Relaxed point defects in OsPAs (Pmn21)

Each is one defect in a periodic cell, named by the atoms that it adds and removes. Nearby atoms may have rearranged, and its site needn't be the most stable one. Unless it was free, the lattice is the bulk crystal's, which may come from another functional.

Os in place of one P atom (As16Os17P15, charge +4, atomic moments summing to 1 μB), loosely relaxed in r2SCAN:
48
Lattice="5.9774 -5.27 -6.0548 5.9774 5.27 -6.0548 5.9774 -5.27 6.0548" pbc="T T T"
P 11.973 -0.373 -9.959
As 8.977 -2.141 -8.363
As 11.918 -2.124 -8.363
P 7.482 0.422 -6.943
P 10.451 0.426 -6.91
Os 8.935 -1.218 -6.092
Os 11.953 -1.204 -6.078
As 7.509 -3.115 -5.33
As 10.456 -3.076 -5.32
As 13.424 -3.095 -5.347
As 7.432 2.159 -5.345
P 8.961 -5.703 -3.866
P 11.945 -5.677 -3.85
P 14.951 -5.636 -3.878
Os 5.361 -0.895 -3.857
P 8.889 -0.418 -3.893
P 11.912 -0.398 -3.891
Os 13.447 -4.029 -3.07
Os 4.521 -3.934 -3.086
Os 7.271 1.104 -3.073
Os 10.408 1.217 -3.056
Os 7.5 -4.065 -3.041
Os 10.449 -4.039 -3.047
Os 4.532 1.273 -3.047
As 8.888 -7.503 -2.322
As 11.941 -7.465 -2.349
As 2.952 -2.181 -2.258
As 8.983 -2.162 -2.311
As 11.943 -2.156 -2.314
As 6.125 -2.285 -2.112
P 10.436 -4.848 -0.888
P 10.459 0.355 -0.905
P 7.493 -4.865 -0.846
P 1.497 0.413 -0.847
P 4.472 0.417 -0.793
P 7.462 0.392 -0.817
Os 8.991 -6.515 -0.025
Os 11.962 -6.493 -0.032
Os 2.987 -1.239 -0.007
Os 5.981 -1.239 0.034
Os 8.977 -1.212 -0.015
Os 11.961 -1.216 -0.027
As 10.431 -8.434 0.63
As 4.449 -3.108 0.733
As 7.49 -3.104 0.741
As 10.464 -3.076 0.691
P 8.929 -5.674 2.174
Os 7.487 -4.043 3.009

Os in place of one P atom (As16Os17P15, charge -2, atomic moments summing to 1 μB), loosely relaxed in r2SCAN:
48
Lattice="5.9774 -5.27 -6.0548 5.9774 5.27 -6.0548 5.9774 -5.27 6.0548" pbc="T T T"
P 11.957 -0.447 -9.903
Os 10.419 1.186 -9.109
As 11.955 -2.282 -8.389
As 8.9 -2.134 -8.359
P 7.491 0.43 -6.917
P 10.463 0.38 -6.923
Os 11.955 -1.257 -6.081
Os 8.953 -1.227 -6.078
As 7.464 -3.104 -5.345
As 10.449 -3.092 -5.337
As 13.462 -3.092 -5.337
As 7.49 2.169 -5.321
P 8.992 -5.686 -3.889
P 11.957 -5.654 -3.89
P 14.922 -5.687 -3.888
P 8.947 -0.439 -3.878
P 11.956 -0.434 -3.899
Os 5.982 -0.416 -3.754
Os 7.516 -4.084 -3.054
Os 10.455 -4.031 -3.057
Os 13.458 -4.032 -3.058
Os 10.494 1.194 -3.069
Os 4.268 1.303 -3.032
Os 7.687 1.305 -3.032
As 9.035 -7.403 -2.305
As 11.955 -7.445 -2.334
As 3.006 -2.186 -2.307
As 5.978 -2.194 -2.305
As 8.951 -2.187 -2.307
As 11.956 -2.175 -2.312
P 7.467 -4.89 -0.868
P 10.44 -4.839 -0.862
P 1.474 0.389 -0.869
P 4.432 0.437 -0.862
P 7.52 0.437 -0.863
P 10.476 0.388 -0.87
Os 11.955 -6.457 -0.055
Os 8.98 -6.496 -0.022
Os 11.953 -1.254 -0.016
Os 2.997 -1.227 -0.03
Os 5.977 -1.183 -0.039
Os 8.955 -1.228 -0.03
As 10.468 -8.373 0.71
As 4.503 -3.101 0.706
As 7.45 -3.101 0.707
As 10.441 -3.101 0.735
P 8.987 -5.709 2.177
Os 7.437 -4.075 2.987

As in place of one Os atom (As17Os15P16, charge +1), loosely relaxed in r2SCAN:
48
Lattice="5.9774 -5.27 -6.0548 5.9774 5.27 -6.0548 5.9774 -5.27 6.0548" pbc="T T T"
P 11.949 -0.436 -9.926
Os 10.462 1.215 -9.094
As 8.964 -2.178 -8.323
As 11.946 -2.191 -8.347
P 7.657 0.432 -6.897
P 10.471 0.381 -6.9
Os 9.071 -1.265 -6.059
Os 11.952 -1.267 -6.064
As 7.361 -3.114 -5.331
As 10.452 -3.135 -5.335
As 13.452 -3.132 -5.327
As 7.485 2.174 -5.325
P 8.945 -5.701 -3.872
P 14.941 -5.695 -3.866
P 11.934 -5.634 -3.94
P 8.988 -0.43 -3.892
P 11.948 -0.432 -3.862
P 5.96 -0.37 -3.752
Os 10.419 -4.051 -3.07
Os 13.459 -4.066 -3.051
Os 4.454 1.208 -3.06
Os 7.476 1.205 -3.066
Os 7.451 -4.06 -3.038
Os 10.452 1.226 -3.031
As 11.934 -7.421 -2.478
As 8.945 -7.45 -2.27
As 2.982 -2.181 -2.309
As 5.972 -2.218 -2.3
As 8.942 -2.169 -2.315
As 11.944 -2.197 -2.304
P 10.188 -4.743 -0.86
P 4.464 0.4 -0.853
P 7.469 0.407 -0.851
P 7.445 -4.885 -0.835
P 1.482 0.394 -0.823
P 10.46 0.388 -0.837
As 11.841 -6.019 -0.183
Os 8.862 -6.529 0.001
Os 11.949 -1.272 -0.021
Os 2.982 -1.244 -0.018
Os 5.97 -1.224 -0.036
Os 8.955 -1.225 -0.012
As 10.612 -8.395 0.714
As 4.479 -3.109 0.721
As 7.458 -3.103 0.727
As 10.421 -3.067 0.749
P 8.92 -5.7 2.174
Os 7.458 -4.035 3.028

As in place of one Os atom (As17Os15P16, charge +3, atomic moments summing to 1.5 μB), loosely relaxed in r2SCAN:
48
Lattice="5.9774 -5.27 -6.0548 5.9774 5.27 -6.0548 5.9774 -5.27 6.0548" pbc="T T T"
P 11.959 -0.401 -9.948
Os 10.454 1.241 -9.121
As 11.954 -2.159 -8.37
As 8.972 -2.167 -8.342
P 7.658 0.405 -6.914
P 10.494 0.425 -6.92
Os 9.067 -1.228 -6.079
Os 11.971 -1.226 -6.082
As 7.608 -3.083 -5.335
As 10.486 -3.119 -5.328
As 13.397 -3.12 -5.322
As 7.459 2.163 -5.337
P 8.955 -5.688 -3.881
P 11.943 -5.653 -3.916
P 14.936 -5.698 -3.866
P 8.981 -0.411 -3.902
P 11.956 -0.417 -3.875
P 5.952 -0.397 -3.67
Os 7.468 -4.022 -3.071
Os 4.467 1.224 -3.05
Os 7.47 1.213 -3.065
Os 10.451 1.228 -3.051
Os 10.448 -4.058 -3.028
Os 13.443 -4.077 -3.011
As 11.937 -7.458 -2.48
As 8.945 -7.439 -2.306
As 2.975 -2.164 -2.303
As 5.971 -2.214 -2.261
As 11.956 -2.177 -2.299
As 8.959 -2.148 -2.316
P 7.434 -4.849 -0.87
P 10.219 -4.762 -0.879
P 7.465 0.405 -0.853
P 10.467 0.378 -0.891
P 1.479 0.415 -0.85
P 4.466 0.403 -0.847
Os 8.926 -6.498 -0.019
As 11.716 -6.451 0.024
Os 2.979 -1.227 -0.023
Os 5.971 -1.224 -0.017
Os 8.959 -1.217 -0.02
Os 11.948 -1.231 -0.027
As 10.265 -8.456 0.73
As 4.47 -3.095 0.713
As 7.47 -3.096 0.716
As 10.458 -3.072 0.75
P 8.935 -5.681 2.179
Os 7.467 -4.031 3.014

As in place of one Os atom (As17Os15P16, charge -1), relaxed in r2SCAN:
48
Lattice="5.9774 -5.27 -6.0548 5.9774 5.27 -6.0548 5.9774 -5.27 6.0548" pbc="T T T"
P 11.946 -0.441 -9.934
Os 10.469 1.202 -9.103
As 8.937 -2.181 -8.333
As 11.941 -2.183 -8.344
P 10.46 0.387 -6.894
P 7.674 0.496 -6.9
Os 9.053 -1.262 -6.058
Os 11.943 -1.271 -6.062
As 7.328 -3.125 -5.333
As 10.441 -3.13 -5.33
As 13.442 -3.131 -5.33
As 7.494 2.182 -5.313
P 8.955 -5.692 -3.877
P 11.945 -5.662 -3.931
P 14.94 -5.691 -3.877
P 8.971 -0.423 -3.882
P 11.941 -0.441 -3.866
P 5.964 -0.359 -3.748
Os 10.428 -4.045 -3.063
Os 13.464 -4.047 -3.064
Os 10.457 1.216 -3.051
Os 7.447 -4.07 -3.046
Os 4.455 1.227 -3.039
Os 7.474 1.229 -3.036
As 11.943 -7.417 -2.442
As 8.968 -7.451 -2.278
As 2.998 -2.183 -2.315
As 5.969 -2.206 -2.311
As 8.937 -2.181 -2.315
As 11.946 -2.202 -2.306
P 7.446 -4.885 -0.838
P 10.23 -4.772 -0.846
P 1.476 0.39 -0.835
P 4.472 0.406 -0.849
P 7.455 0.406 -0.847
P 10.451 0.389 -0.835
As 11.939 -6.028 -0.145
Os 8.855 -6.535 -0.002
Os 11.943 -1.285 -0.024
Os 2.982 -1.238 -0.023
Os 5.964 -1.226 -0.049
Os 8.945 -1.237 -0.022
As 10.579 -8.394 0.719
As 4.49 -3.108 0.722
As 7.439 -3.108 0.723
As 10.413 -3.085 0.74
P 8.935 -5.695 2.173
Os 7.446 -4.055 3.002

As in place of one Os atom (As17Os15P16, charge -3), loosely relaxed in r2SCAN:
48
Lattice="5.9774 -5.27 -6.0548 5.9774 5.27 -6.0548 5.9774 -5.27 6.0548" pbc="T T T"
P 11.943 -0.495 -9.897
Os 10.474 1.201 -9.119
As 11.943 -2.342 -8.378
As 8.884 -2.151 -8.342
P 10.48 0.369 -6.908
P 7.677 0.502 -6.878
Os 9.053 -1.262 -6.065
Os 11.943 -1.311 -6.063
As 5.965 -0.641 -6.026
As 7.317 -3.132 -5.362
As 10.432 -3.137 -5.333
As 13.452 -3.139 -5.333
As 7.55 2.186 -5.288
P 8.962 -5.687 -3.881
P 11.942 -5.682 -3.924
P 14.925 -5.686 -3.88
P 9.027 -0.466 -3.884
P 11.943 -0.471 -3.888
P 5.965 -0.094 -3.682
Os 7.433 -4.07 -3.065
Os 10.439 -4.052 -3.055
Os 13.445 -4.051 -3.056
Os 10.511 1.188 -3.067
Os 4.203 1.245 -3.033
Os 7.728 1.248 -3.036
As 11.945 -7.423 -2.387
As 5.966 -2.138 -2.382
As 9.024 -7.421 -2.288
As 2.991 -2.196 -2.316
As 8.937 -2.196 -2.316
As 11.942 -2.22 -2.295
P 7.428 -4.902 -0.853
P 4.422 0.425 -0.875
P 7.506 0.426 -0.876
P 10.23 -4.769 -0.823
P 1.458 0.36 -0.849
P 10.469 0.362 -0.848
Os 5.965 -1.191 -0.097
Os 8.856 -6.535 -0.008
Os 11.942 -1.324 -0.002
Os 2.991 -1.236 -0.027
Os 8.938 -1.235 -0.026
As 10.594 -8.399 0.693
As 4.526 -3.1 0.708
As 7.405 -3.1 0.708
As 10.356 -3.084 0.768
P 8.883 -5.736 2.172
Os 7.396 -4.084 2.987

As in place of one Os atom (As17Os15P16, charge +2, atomic moments summing to 0.8 μB), relaxed in r2SCAN:
48
Lattice="5.9774 -5.27 -6.0548 5.9774 5.27 -6.0548 5.9774 -5.27 6.0548" pbc="T T T"
P 11.97 -0.432 -9.928
Os 10.474 1.217 -9.092
As 8.962 -2.174 -8.329
As 11.955 -2.179 -8.349
P 7.62 0.387 -6.908
P 10.478 0.385 -6.906
Os 9.041 -1.255 -6.07
Os 11.974 -1.247 -6.07
As 7.399 -3.121 -5.327
As 10.456 -3.118 -5.35
As 13.464 -3.113 -5.329
As 7.462 2.158 -5.334
P 8.959 -5.698 -3.877
P 14.94 -5.692 -3.862
P 11.923 -5.64 -3.933
P 8.972 -0.422 -3.906
P 11.965 -0.429 -3.871
P 5.954 -0.377 -3.721
Os 10.43 -4.025 -3.078
Os 7.47 1.217 -3.064
Os 10.456 1.207 -3.053
Os 7.469 -4.059 -3.043
Os 13.44 -4.084 -3.023
Os 4.459 1.216 -3.05
As 11.921 -7.442 -2.481
As 8.963 -7.452 -2.283
As 2.984 -2.188 -2.298
As 5.985 -2.221 -2.283
As 11.955 -2.184 -2.304
As 8.94 -2.148 -2.324
P 10.175 -4.638 -0.878
P 7.467 0.417 -0.85
P 10.471 0.363 -0.882
P 7.473 -4.879 -0.842
P 1.493 0.398 -0.821
P 4.464 0.399 -0.848
As 11.616 -6.129 -0.124
Os 8.95 -6.539 0.002
Os 2.986 -1.258 -0.02
Os 11.953 -1.26 -0.022
Os 5.976 -1.225 -0.027
Os 8.955 -1.201 -0.012
As 10.606 -8.467 0.719
As 4.48 -3.113 0.711
As 7.466 -3.101 0.729
As 10.418 -3.032 0.774
P 8.935 -5.703 2.19
Os 7.465 -4.035 3.028

As in place of one Os atom (As17Os15P16, charge +4, atomic moments summing to 0.8 μB), relaxed in r2SCAN:
48
Lattice="5.9774 -5.27 -6.0548 5.9774 5.27 -6.0548 5.9774 -5.27 6.0548" pbc="T T T"
P 11.954 -0.402 -9.948
Os 10.457 1.248 -9.125
As 11.957 -2.157 -8.372
As 8.97 -2.17 -8.345
P 7.692 0.431 -6.929
P 10.491 0.437 -6.921
Os 9.05 -1.235 -6.078
Os 11.967 -1.224 -6.083
As 7.638 -3.11 -5.328
As 10.503 -3.124 -5.333
As 13.391 -3.119 -5.327
As 7.461 2.174 -5.326
P 8.953 -5.688 -3.876
P 11.939 -5.673 -3.909
P 14.931 -5.698 -3.862
P 8.979 -0.412 -3.902
P 11.958 -0.418 -3.877
P 5.952 -0.393 -3.668
Os 7.453 -4.009 -3.082
Os 7.47 1.214 -3.063
Os 10.455 1.224 -3.056
Os 10.459 -4.062 -3.018
Os 13.425 -4.083 -3.001
Os 4.47 1.229 -3.048
As 11.938 -7.466 -2.472
As 8.95 -7.442 -2.306
As 2.971 -2.157 -2.305
As 5.964 -2.203 -2.259
As 11.952 -2.172 -2.295
As 8.956 -2.142 -2.315
P 7.432 -4.839 -0.871
P 10.19 -4.744 -0.89
P 1.471 0.405 -0.867
P 4.473 0.402 -0.852
P 7.461 0.403 -0.855
P 10.471 0.37 -0.903
Os 8.943 -6.502 -0.02
As 11.723 -6.468 0.04
Os 2.977 -1.215 -0.021
Os 5.97 -1.226 -0.015
Os 8.958 -1.212 -0.018
Os 11.948 -1.233 -0.026
As 10.252 -8.489 0.731
As 4.47 -3.089 0.717
As 7.47 -3.091 0.718
As 10.459 -3.068 0.756
P 8.943 -5.68 2.177
Os 7.467 -4.036 3.009

As in place of one Os atom (As17Os15P16, charge -2, atomic moments summing to 0.7 μB), loosely relaxed in r2SCAN:
48
Lattice="5.9774 -5.27 -6.0548 5.9774 5.27 -6.0548 5.9774 -5.27 6.0548" pbc="T T T"
P 11.943 -0.486 -9.895
Os 10.466 1.209 -9.112
As 11.943 -2.338 -8.379
As 8.907 -2.156 -8.337
P 10.482 0.37 -6.907
P 7.683 0.488 -6.893
Os 9.059 -1.261 -6.062
Os 11.943 -1.306 -6.062
As 7.328 -3.12 -5.349
As 10.434 -3.139 -5.336
As 13.451 -3.139 -5.336
As 7.54 2.185 -5.291
P 8.957 -5.693 -3.88
P 11.942 -5.663 -3.933
P 14.93 -5.692 -3.879
P 9.035 -0.463 -3.886
P 11.943 -0.462 -3.884
P 5.965 -0.135 -3.672
Os 7.442 -4.063 -3.058
Os 10.43 -4.057 -3.059
Os 13.454 -4.057 -3.06
Os 10.504 1.2 -3.053
Os 4.212 1.234 -3.047
Os 7.719 1.236 -3.049
As 11.943 -7.41 -2.409
As 5.966 -2.155 -2.364
As 9.001 -7.425 -2.282
As 2.982 -2.192 -2.314
As 8.946 -2.191 -2.315
As 11.942 -2.219 -2.298
P 7.425 -4.901 -0.851
P 4.42 0.421 -0.875
P 7.509 0.422 -0.876
P 10.224 -4.782 -0.838
P 1.456 0.37 -0.841
P 10.473 0.372 -0.84
Os 5.966 -1.195 -0.084
Os 8.85 -6.533 -0.005
As 11.941 -5.922 -0.019
Os 11.942 -1.309 -0.004
Os 2.986 -1.239 -0.024
Os 8.946 -1.238 -0.024
As 10.583 -8.387 0.705
As 4.515 -3.102 0.711
As 7.417 -3.102 0.711
As 10.368 -3.085 0.765
P 8.874 -5.734 2.17
Os 7.402 -4.071 3.002

P in place of one Os atom (As16Os15P17, charge +1), relaxed in r2SCAN:
48
Lattice="5.9774 -5.27 -6.0548 5.9774 5.27 -6.0548 5.9774 -5.27 6.0548" pbc="T T T"
P 11.957 -0.438 -9.933
Os 10.472 1.211 -9.099
As 11.955 -2.198 -8.352
As 8.981 -2.181 -8.33
P 7.644 0.43 -6.901
P 10.478 0.379 -6.9
Os 9.071 -1.266 -6.061
Os 11.957 -1.272 -6.068
As 7.335 -3.104 -5.341
As 10.454 -3.141 -5.339
As 13.459 -3.141 -5.338
As 7.494 2.179 -5.327
P 11.956 -5.64 -3.954
P 8.956 -5.705 -3.878
P 14.958 -5.704 -3.878
P 9.006 -0.436 -3.89
P 11.957 -0.435 -3.863
P 5.979 -0.362 -3.831
Os 10.442 -4.075 -3.068
Os 13.47 -4.075 -3.067
Os 4.47 1.197 -3.078
Os 7.488 1.199 -3.079
Os 7.463 -4.061 -3.044
Os 10.466 1.232 -3.026
As 11.956 -7.418 -2.47
As 8.954 -7.452 -2.274
As 2.992 -2.187 -2.316
As 5.979 -2.215 -2.333
As 8.965 -2.187 -2.317
As 11.956 -2.206 -2.308
P 4.471 0.393 -0.863
P 7.48 0.394 -0.864
P 7.455 -4.891 -0.844
P 10.287 -4.836 -0.847
P 1.485 0.392 -0.827
P 10.466 0.393 -0.827
P 11.951 -5.958 -0.212
Os 8.867 -6.537 -0.005
Os 11.953 -1.272 -0.025
Os 2.985 -1.248 -0.024
Os 5.976 -1.23 -0.05
Os 8.966 -1.247 -0.024
As 10.605 -8.372 0.713
As 4.488 -3.113 0.718
As 7.466 -3.113 0.719
As 10.437 -3.09 0.729
P 8.931 -5.707 2.165
Os 7.469 -4.037 3.029

P in place of one Os atom (As16Os15P17, charge +3), loosely relaxed in r2SCAN:
48
Lattice="5.9774 -5.27 -6.0548 5.9774 5.27 -6.0548 5.9774 -5.27 6.0548" pbc="T T T"
P 11.956 -0.409 -9.947
Os 10.462 1.249 -9.137
As 11.955 -2.186 -8.369
As 8.998 -2.174 -8.342
P 7.645 0.38 -6.89
P 10.493 0.405 -6.92
Os 9.094 -1.256 -6.068
Os 11.955 -1.269 -6.072
As 10.508 -3.156 -5.32
As 13.403 -3.156 -5.319
As 7.631 -3.088 -5.334
As 7.485 2.17 -5.332
P 11.956 -5.609 -3.955
P 8.954 -5.704 -3.876
P 14.958 -5.703 -3.876
P 9.016 -0.434 -3.896
P 11.956 -0.435 -3.861
P 5.978 -0.374 -3.766
Os 7.471 -4.023 -3.082
Os 4.473 1.192 -3.088
Os 7.484 1.192 -3.09
Os 10.446 -4.089 -3.039
Os 13.465 -4.088 -3.039
Os 10.465 1.238 -3.024
As 11.956 -7.462 -2.529
As 8.935 -7.444 -2.286
As 2.975 -2.172 -2.311
As 5.978 -2.211 -2.304
As 8.98 -2.172 -2.311
As 11.955 -2.207 -2.293
P 7.439 -4.865 -0.865
P 4.472 0.387 -0.864
P 7.484 0.387 -0.865
P 10.288 -4.889 -0.835
P 1.477 0.4 -0.847
P 10.478 0.4 -0.847
P 11.955 -6.092 -0.132
Os 8.838 -6.526 -0.013
Os 11.956 -1.251 -0.022
Os 2.984 -1.232 -0.023
Os 5.979 -1.234 -0.033
Os 8.973 -1.232 -0.023
As 10.303 -8.355 0.72
As 4.475 -3.108 0.707
As 7.482 -3.109 0.707
As 10.45 -3.1 0.724
P 8.92 -5.704 2.159
Os 7.468 -4.033 3.029

P in place of one Os atom (As16Os15P17, charge -1), loosely relaxed in r2SCAN:
48
Lattice="5.9774 -5.27 -6.0548 5.9774 5.27 -6.0548 5.9774 -5.27 6.0548" pbc="T T T"
P 11.944 -0.437 -9.937
Os 10.467 1.208 -9.109
As 8.934 -2.179 -8.336
As 11.941 -2.182 -8.345
P 10.46 0.385 -6.899
P 7.618 0.453 -6.869
Os 9.049 -1.264 -6.054
Os 11.942 -1.273 -6.064
As 7.318 -3.102 -5.35
As 10.44 -3.136 -5.323
As 13.444 -3.136 -5.323
As 7.498 2.188 -5.314
P 8.952 -5.693 -3.878
P 11.943 -5.696 -3.921
P 14.938 -5.691 -3.877
P 8.977 -0.428 -3.877
P 11.942 -0.443 -3.867
P 5.966 -0.317 -3.816
Os 7.445 -4.064 -3.054
Os 10.44 -4.066 -3.052
Os 13.446 -4.066 -3.052
Os 10.458 1.212 -3.054
Os 4.457 1.228 -3.044
Os 7.476 1.233 -3.044
As 11.943 -7.421 -2.391
As 5.967 -2.195 -2.351
As 8.974 -7.449 -2.282
As 2.989 -2.194 -2.311
As 8.943 -2.194 -2.309
As 11.943 -2.208 -2.303
P 4.47 0.405 -0.852
P 7.457 0.406 -0.851
P 7.444 -4.885 -0.843
P 10.289 -4.82 -0.815
P 1.475 0.391 -0.838
P 10.453 0.393 -0.837
P 11.944 -5.93 -0.092
Os 5.965 -1.226 -0.069
Os 8.856 -6.535 -0.001
Os 11.942 -1.284 -0.023
Os 2.981 -1.24 -0.025
Os 8.948 -1.238 -0.023
As 10.591 -8.367 0.704
As 4.495 -3.109 0.719
As 7.435 -3.109 0.719
As 10.409 -3.083 0.74
P 8.931 -5.698 2.176
Os 7.447 -4.057 3

P in place of one Os atom (As16Os15P17, charge -3), loosely relaxed in r2SCAN:
48
Lattice="5.9774 -5.27 -6.0548 5.9774 5.27 -6.0548 5.9774 -5.27 6.0548" pbc="T T T"
P 11.942 -0.49 -9.9
Os 10.473 1.206 -9.122
As 11.943 -2.34 -8.382
As 8.887 -2.154 -8.344
P 10.478 0.368 -6.912
P 7.619 0.456 -6.848
Os 9.048 -1.265 -6.063
Os 11.942 -1.311 -6.065
P 5.965 -0.536 -5.983
As 7.303 -3.102 -5.372
As 10.43 -3.142 -5.329
As 13.453 -3.143 -5.329
As 7.555 2.189 -5.291
P 8.96 -5.688 -3.882
P 11.941 -5.706 -3.919
P 14.925 -5.687 -3.881
P 9.031 -0.47 -3.882
P 11.943 -0.471 -3.888
P 5.965 -0.078 -3.743
Os 7.433 -4.066 -3.068
Os 10.509 1.187 -3.067
Os 10.449 -4.069 -3.046
Os 13.432 -4.069 -3.046
Os 4.204 1.244 -3.042
Os 7.727 1.246 -3.044
As 11.944 -7.427 -2.352
As 5.965 -2.134 -2.404
As 9.021 -7.424 -2.289
As 2.982 -2.205 -2.313
As 8.945 -2.205 -2.313
As 11.941 -2.225 -2.292
P 7.427 -4.902 -0.856
P 4.425 0.423 -0.88
P 7.506 0.424 -0.881
P 10.287 -4.816 -0.794
P 1.458 0.367 -0.847
P 10.474 0.369 -0.846
Os 5.968 -1.194 -0.109
Os 8.858 -6.536 -0.008
Os 11.945 -1.322 -0.001
Os 2.991 -1.237 -0.029
Os 8.943 -1.234 -0.028
As 10.606 -8.368 0.682
As 4.528 -3.102 0.705
As 7.406 -3.101 0.705
As 10.354 -3.081 0.763
P 8.88 -5.74 2.173
Os 7.398 -4.084 2.987

P in place of one Os atom (As16Os15P17, charge -5), loosely relaxed in r2SCAN:
48
Lattice="5.9774 -5.27 -6.0548 5.9774 5.27 -6.0548 5.9774 -5.27 6.0548" pbc="T T T"
P 12.002 -0.502 -9.937
Os 10.481 1.169 -9.152
As 11.966 -2.337 -8.405
As 8.888 -2.15 -8.357
P 10.494 0.348 -6.928
P 7.631 0.428 -6.852
Os 9.072 -1.277 -6.071
Os 11.964 -1.311 -6.075
Os 6.201 3.962 -6.07
P 5.958 -0.56 -5.988
As 7.308 -3.079 -5.384
As 10.446 -3.135 -5.328
As 13.467 -3.135 -5.33
As 7.616 2.162 -5.301
P 8.995 -5.68 -3.888
P 11.937 -5.702 -3.924
P 14.888 -5.711 -3.914
P 9.031 -0.485 -3.88
P 11.966 -0.478 -3.892
P 5.964 -0.066 -3.757
Os 7.45 -4.067 -3.076
Os 10.521 1.144 -3.073
Os 7.738 1.245 -3.053
Os 4.222 1.272 -3.055
Os 13.443 -4.073 -3.049
Os 10.464 -4.045 -3.035
As 11.941 -7.452 -2.361
As 5.954 -2.143 -2.418
As 9.052 -7.438 -2.297
As 3.016 -2.219 -2.323
As 8.921 -2.207 -2.291
As 11.996 -2.217 -2.278
P 7.441 -4.911 -0.87
P 1.509 0.401 -0.855
P 4.436 0.434 -0.896
P 7.489 0.45 -0.884
P 10.305 -4.763 -0.767
P 10.474 0.206 -0.808
Os 5.939 -1.187 -0.12
Os 8.885 -6.535 -0.019
Os 8.715 -1.266 -0.025
Os 3.036 -1.233 -0.033
As 10.593 -8.45 0.646
As 4.541 -3.117 0.703
As 7.384 -3.142 0.694
As 10.381 -2.943 0.724
P 8.917 -5.73 2.163
Os 7.419 -4.088 2.979

P in place of one Os atom (As16Os15P17, charge +2, atomic moments summing to 0.7 μB), loosely relaxed in r2SCAN:
48
Lattice="5.9774 -5.27 -6.0548 5.9774 5.27 -6.0548 5.9774 -5.27 6.0548" pbc="T T T"
P 11.957 -0.421 -9.941
Os 10.471 1.233 -9.119
As 11.954 -2.191 -8.362
As 8.99 -2.178 -8.338
P 7.638 0.391 -6.893
P 10.484 0.394 -6.914
Os 9.085 -1.264 -6.064
Os 11.956 -1.27 -6.072
As 7.498 -3.085 -5.345
As 10.484 -3.148 -5.325
As 13.429 -3.148 -5.325
As 7.486 2.172 -5.33
P 11.956 -5.633 -3.951
P 8.956 -5.703 -3.876
P 14.959 -5.701 -3.876
P 9.01 -0.435 -3.891
P 11.957 -0.434 -3.864
P 5.977 -0.366 -3.798
Os 7.466 -4.038 -3.065
Os 4.47 1.196 -3.081
Os 7.486 1.197 -3.082
Os 10.447 -4.084 -3.049
Os 13.466 -4.085 -3.049
Os 10.465 1.235 -3.03
As 11.956 -7.438 -2.491
As 8.943 -7.448 -2.283
As 2.983 -2.181 -2.311
As 5.98 -2.205 -2.323
As 8.974 -2.181 -2.311
As 11.957 -2.207 -2.301
P 7.448 -4.876 -0.858
P 4.472 0.392 -0.862
P 7.483 0.392 -0.863
P 10.292 -4.874 -0.838
P 1.477 0.396 -0.844
P 10.477 0.396 -0.845
P 11.949 -6.047 -0.153
Os 8.849 -6.533 -0.008
Os 11.955 -1.26 -0.025
Os 2.983 -1.238 -0.022
Os 5.978 -1.23 -0.043
Os 8.972 -1.237 -0.022
As 10.44 -8.351 0.709
As 4.481 -3.109 0.709
As 7.475 -3.109 0.709
As 10.448 -3.096 0.727
P 8.924 -5.705 2.164
Os 7.468 -4.035 3.025

P in place of one Os atom (As16Os15P17, charge +4, atomic moments summing to 0.8 μB), loosely relaxed in r2SCAN:
48
Lattice="5.9774 -5.27 -6.0548 5.9774 5.27 -6.0548 5.9774 -5.27 6.0548" pbc="T T T"
P 11.955 -0.405 -9.947
Os 10.458 1.252 -9.134
As 11.954 -2.178 -8.374
As 8.992 -2.173 -8.346
P 7.645 0.402 -6.903
P 10.491 0.409 -6.922
Os 9.062 -1.252 -6.07
Os 11.955 -1.252 -6.079
As 7.641 -3.115 -5.332
As 10.504 -3.147 -5.336
As 13.407 -3.147 -5.336
As 7.48 2.177 -5.331
P 8.96 -5.703 -3.873
P 14.95 -5.702 -3.873
P 11.955 -5.628 -3.949
P 9.01 -0.432 -3.892
P 11.957 -0.43 -3.869
P 5.978 -0.378 -3.753
Os 7.474 -4.02 -3.079
Os 4.474 1.196 -3.087
Os 7.481 1.196 -3.089
Os 10.466 -4.086 -3.028
Os 13.442 -4.086 -3.028
Os 10.465 1.234 -3.028
As 11.956 -7.472 -2.528
As 8.941 -7.444 -2.29
As 2.972 -2.166 -2.307
As 5.978 -2.209 -2.295
As 8.982 -2.167 -2.308
As 11.955 -2.189 -2.29
P 7.442 -4.861 -0.867
P 1.478 0.395 -0.857
P 4.475 0.386 -0.869
P 7.484 0.386 -0.87
P 10.478 0.394 -0.857
P 10.288 -4.867 -0.848
P 11.955 -6.19 -0.104
Os 8.871 -6.523 -0.015
Os 2.987 -1.226 -0.022
Os 5.98 -1.235 -0.028
Os 8.972 -1.227 -0.022
Os 11.957 -1.242 -0.02
As 10.293 -8.383 0.723
As 4.473 -3.106 0.71
As 7.485 -3.106 0.709
As 10.456 -3.094 0.725
P 8.925 -5.702 2.163
Os 7.469 -4.037 3.026
